Relaxed structures from a DFT study of CH3F adsorbed on bare Rh(111)

They can include metastable forms and reference structures, such as a clean host or a free molecule. Learned potentials proposed many of the starting structures, and made any amorphous part.

A slab (CFH3Rh64), relaxed in r2SCAN+rVV10 with the first 32 atoms held:
69
Lattice="10.7142 0 0 -5.3571 9.2788 0 0 0 23" pbc="T T F"
Rh 0 1.546 5
Rh 2.679 1.546 5
Rh 5.357 1.546 5
Rh 8.036 1.546 5
Rh -1.339 3.866 5
Rh 1.339 3.866 5
Rh 4.018 3.866 5
Rh 6.696 3.866 5
Rh -2.679 6.186 5
Rh 0 6.186 5
Rh 2.679 6.186 5
Rh 5.357 6.186 5
Rh -4.018 8.506 5
Rh -1.339 8.506 5
Rh 1.339 8.506 5
Rh 4.018 8.506 5
Rh 1.339 0.773 7.187
Rh 4.018 0.773 7.187
Rh 6.696 0.773 7.187
Rh 9.375 0.773 7.187
Rh 0 3.093 7.187
Rh 2.679 3.093 7.187
Rh 5.357 3.093 7.187
Rh 8.036 3.093 7.187
Rh -1.339 5.413 7.187
Rh 1.339 5.413 7.187
Rh 4.018 5.413 7.187
Rh 6.696 5.413 7.187
Rh -2.679 7.732 7.187
Rh 0 7.732 7.187
Rh 2.679 7.732 7.187
Rh 5.357 7.732 7.187
Rh 2.673 0.002 9.334
Rh 5.352 0.002 9.336
Rh 8.031 0.003 9.335
Rh 10.709 0.003 9.336
Rh 1.334 2.322 9.335
Rh 4.013 2.323 9.337
Rh 6.691 2.323 9.337
Rh 9.37 2.322 9.335
Rh -0.005 4.646 9.346
Rh 2.673 4.643 9.337
Rh 5.352 4.642 9.337
Rh 8.032 4.642 9.336
Rh -1.341 6.96 9.344
Rh 1.331 6.96 9.346
Rh 4.013 6.962 9.336
Rh 6.691 6.962 9.334
Rh -0.007 1.55 11.491
Rh 2.671 1.55 11.49
Rh 5.35 1.551 11.492
Rh 8.028 1.551 11.491
Rh -1.351 3.864 11.487
Rh 1.336 3.862 11.488
Rh 4.012 3.87 11.492
Rh 6.689 3.87 11.492
Rh -2.697 6.188 11.486
Rh -0.005 6.189 11.522
Rh 2.68 6.19 11.488
Rh 5.35 6.191 11.49
Rh -4.025 8.51 11.49
Rh -1.35 8.52 11.486
Rh 1.335 8.516 11.487
Rh 4.011 8.51 11.491
F -0.005 6.177 13.979
H -1.998 6.251 14.363
H -1.128 7.819 14.389
C -1.085 6.765 14.667
H -0.893 6.641 15.731

A slab (CFH3Rh64), relaxed in r2SCAN+rVV10 with the first 32 atoms held:
69
Lattice="10.7142 0 0 -5.3571 9.2788 0 0 0 23" pbc="T T F"
Rh 0 1.546 5
Rh 2.679 1.546 5
Rh 5.357 1.546 5
Rh 8.036 1.546 5
Rh -1.339 3.866 5
Rh 1.339 3.866 5
Rh 4.018 3.866 5
Rh 6.696 3.866 5
Rh -2.679 6.186 5
Rh 0 6.186 5
Rh 2.679 6.186 5
Rh 5.357 6.186 5
Rh -4.018 8.506 5
Rh -1.339 8.506 5
Rh 1.339 8.506 5
Rh 4.018 8.506 5
Rh 1.339 0.773 7.187
Rh 4.018 0.773 7.187
Rh 6.696 0.773 7.187
Rh 9.375 0.773 7.187
Rh 0 3.093 7.187
Rh 2.679 3.093 7.187
Rh 5.357 3.093 7.187
Rh 8.036 3.093 7.187
Rh -1.339 5.413 7.187
Rh 1.339 5.413 7.187
Rh 4.018 5.413 7.187
Rh 6.696 5.413 7.187
Rh -2.679 7.732 7.187
Rh 0 7.732 7.187
Rh 2.679 7.732 7.187
Rh 5.357 7.732 7.187
Rh 2.674 0.003 9.334
Rh 5.356 0.001 9.344
Rh 8.028 0.002 9.345
Rh 10.709 0.003 9.336
Rh 1.335 2.322 9.336
Rh 4.013 2.322 9.335
Rh 6.692 2.322 9.336
Rh 9.37 2.322 9.335
Rh -0.005 4.641 9.334
Rh 2.673 4.643 9.336
Rh 5.352 4.642 9.337
Rh 8.03 4.642 9.337
Rh -1.344 6.962 9.335
Rh 1.335 6.966 9.346
Rh 4.012 6.962 9.337
Rh 6.691 6.962 9.337
Rh -0.007 1.551 11.491
Rh 2.67 1.551 11.491
Rh 5.346 1.56 11.487
Rh 8.031 1.557 11.487
Rh -1.347 3.871 11.491
Rh 1.331 3.87 11.491
Rh 4.01 3.87 11.491
Rh 6.689 3.871 11.492
Rh -2.687 6.189 11.492
Rh -0.012 6.183 11.485
Rh 2.675 6.183 11.489
Rh 5.351 6.19 11.492
Rh -4.025 8.51 11.491
Rh -1.357 8.509 11.486
Rh 1.332 8.509 11.523
Rh 4.019 8.509 11.488
F 1.331 8.549 13.981
H -0.664 8.718 14.323
H 0.025 7.067 14.451
C 0.181 8.123 14.675
H 0.367 8.284 15.735

A slab (CFH3Rh64), relaxed in r2SCAN+rVV10 with the first 32 atoms held:
69
Lattice="10.7142 0 0 -5.3571 9.2788 0 0 0 23" pbc="T T F"
Rh 0 1.546 5
Rh 2.679 1.546 5
Rh 5.357 1.546 5
Rh 8.036 1.546 5
Rh -1.339 3.866 5
Rh 1.339 3.866 5
Rh 4.018 3.866 5
Rh 6.696 3.866 5
Rh -2.679 6.186 5
Rh 0 6.186 5
Rh 2.679 6.186 5
Rh 5.357 6.186 5
Rh -4.018 8.506 5
Rh -1.339 8.506 5
Rh 1.339 8.506 5
Rh 4.018 8.506 5
Rh 1.339 0.773 7.187
Rh 4.018 0.773 7.187
Rh 6.696 0.773 7.187
Rh 9.375 0.773 7.187
Rh 0 3.093 7.187
Rh 2.679 3.093 7.187
Rh 5.357 3.093 7.187
Rh 8.036 3.093 7.187
Rh -1.339 5.413 7.187
Rh 1.339 5.413 7.187
Rh 4.018 5.413 7.187
Rh 6.696 5.413 7.187
Rh -2.679 7.732 7.187
Rh 0 7.732 7.187
Rh 2.679 7.732 7.187
Rh 5.357 7.732 7.187
Rh 2.674 0.003 9.337
Rh 5.352 0.003 9.337
Rh 8.031 0.003 9.335
Rh 10.709 0.003 9.336
Rh 1.334 2.323 9.336
Rh 4.013 2.322 9.337
Rh 6.692 2.323 9.336
Rh 9.37 2.325 9.345
Rh -0.008 4.64 9.346
Rh 2.673 4.642 9.335
Rh 5.353 4.642 9.335
Rh 8.034 4.64 9.345
Rh -1.344 6.962 9.335
Rh 1.335 6.962 9.334
Rh 4.013 6.962 9.337
Rh 6.691 6.962 9.334
Rh -0.002 1.544 11.488
Rh 8.024 1.545 11.487
Rh 2.672 1.55 11.492
Rh 5.349 1.55 11.492
Rh -1.346 3.871 11.523
Rh 1.341 3.87 11.488
Rh 4.01 3.871 11.491
Rh 6.679 3.869 11.488
Rh -2.691 6.199 11.486
Rh -0.003 6.197 11.485
Rh 2.671 6.191 11.492
Rh 5.349 6.191 11.491
Rh -4.026 8.509 11.491
Rh -1.347 8.511 11.492
Rh 1.331 8.509 11.492
Rh 4.01 8.509 11.491
F -1.365 3.848 13.979
H -2.311 5.603 14.368
H -0.518 5.645 14.404
C -1.407 5.073 14.674
H -1.423 4.838 15.737

A slab (CFH3Rh64), relaxed in rev-vdW-DF2 with the first 32 atoms held:
69
Lattice="10.7806 0 0 -5.3903 9.3363 0 0 0 23.1426" pbc="T T F"
Rh 0 1.556 5.031
Rh 2.696 1.556 5.031
Rh 5.39 1.556 5.031
Rh 8.086 1.556 5.031
Rh -1.347 3.89 5.031
Rh 1.347 3.89 5.031
Rh 4.043 3.89 5.031
Rh 6.737 3.89 5.031
Rh -2.696 6.224 5.031
Rh 0 6.224 5.031
Rh 2.696 6.224 5.031
Rh 5.39 6.224 5.031
Rh -4.043 8.559 5.031
Rh -1.347 8.559 5.031
Rh 1.347 8.559 5.031
Rh 4.043 8.559 5.031
Rh 1.347 0.778 7.232
Rh 4.043 0.778 7.232
Rh 6.737 0.778 7.232
Rh 9.433 0.778 7.232
Rh 0 3.112 7.232
Rh 2.696 3.112 7.232
Rh 5.39 3.112 7.232
Rh 8.086 3.112 7.232
Rh -1.347 5.447 7.232
Rh 1.347 5.447 7.232
Rh 4.043 5.447 7.232
Rh 6.738 5.447 7.232
Rh -2.696 7.78 7.232
Rh 0 7.78 7.232
Rh 2.696 7.78 7.232
Rh 5.39 7.78 7.232
Rh 2.689 0.003 9.395
Rh 5.385 0.003 9.396
Rh 8.08 0.003 9.396
Rh 10.775 0.003 9.397
Rh 1.342 2.337 9.396
Rh 4.037 2.338 9.398
Rh 6.732 2.338 9.398
Rh 9.427 2.337 9.396
Rh -0.006 4.674 9.404
Rh 2.689 4.672 9.397
Rh 5.384 4.671 9.398
Rh 8.08 4.671 9.396
Rh -1.351 7.004 9.402
Rh 1.34 7.004 9.404
Rh 4.037 7.006 9.397
Rh 6.732 7.006 9.395
Rh -0.008 1.56 11.563
Rh 2.687 1.56 11.563
Rh 5.383 1.561 11.565
Rh 8.078 1.56 11.563
Rh -1.359 3.89 11.56
Rh 1.343 3.889 11.561
Rh 4.036 3.894 11.564
Rh 6.73 3.894 11.564
Rh -2.711 6.227 11.559
Rh -0.007 6.228 11.587
Rh 2.694 6.228 11.561
Rh 5.383 6.229 11.563
Rh -4.05 8.563 11.563
Rh -1.358 8.57 11.559
Rh 1.342 8.568 11.56
Rh 4.035 8.563 11.563
F 0.026 6.208 14.186
H -1.973 6.314 14.601
H -1.071 7.879 14.61
C -1.039 6.817 14.89
H -0.837 6.694 15.962

A slab (CFH3Rh64), relaxed in vdW-DF2 with the first 32 atoms held:
69
Lattice="11.1738 0 0 -5.5869 9.6768 0 0 0 23.9867" pbc="T T F"
Rh 0 1.612 5.214
Rh 2.794 1.612 5.214
Rh 5.587 1.612 5.214
Rh 8.381 1.612 5.214
Rh -1.396 4.032 5.214
Rh 1.396 4.032 5.214
Rh 4.19 4.032 5.214
Rh 6.983 4.032 5.214
Rh -2.794 6.451 5.214
Rh 0 6.451 5.214
Rh 2.794 6.451 5.214
Rh 5.587 6.451 5.214
Rh -4.19 8.871 5.214
Rh -1.396 8.871 5.214
Rh 1.396 8.871 5.214
Rh 4.19 8.871 5.214
Rh 1.396 0.806 7.495
Rh 4.19 0.806 7.495
Rh 6.983 0.806 7.495
Rh 9.777 0.806 7.495
Rh 0 3.226 7.495
Rh 2.794 3.226 7.495
Rh 5.587 3.226 7.495
Rh 8.381 3.226 7.495
Rh -1.396 5.645 7.495
Rh 1.396 5.645 7.495
Rh 4.19 5.645 7.495
Rh 6.983 5.645 7.495
Rh -2.794 8.064 7.495
Rh 0 8.064 7.495
Rh 2.794 8.064 7.495
Rh 5.587 8.064 7.495
Rh 2.787 0.003 9.733
Rh 5.582 0.003 9.736
Rh 8.375 0.003 9.735
Rh 11.168 0.003 9.736
Rh 1.391 2.423 9.735
Rh 4.185 2.422 9.736
Rh 6.978 2.423 9.737
Rh 9.772 2.422 9.735
Rh -0.006 4.844 9.743
Rh 2.787 4.842 9.736
Rh 5.581 4.841 9.736
Rh 8.375 4.842 9.735
Rh -1.4 7.259 9.742
Rh 1.389 7.259 9.743
Rh 4.184 7.261 9.736
Rh 6.978 7.261 9.733
Rh -0.008 1.617 11.984
Rh 2.785 1.616 11.984
Rh 5.579 1.618 11.985
Rh 8.372 1.617 11.984
Rh -1.409 4.032 11.981
Rh 1.393 4.03 11.981
Rh 4.183 4.036 11.985
Rh 6.975 4.036 11.985
Rh -2.81 6.454 11.979
Rh -0.007 6.455 12.005
Rh 2.793 6.456 11.981
Rh 5.58 6.456 11.984
Rh -4.198 8.875 11.984
Rh -1.408 8.883 11.979
Rh 1.391 8.881 11.981
Rh 4.183 8.875 11.984
F 0.064 6.414 14.752
H -1.922 6.532 15.26
H -1.018 8.084 15.259
C -0.988 7.027 15.523
H -0.74 6.883 16.571
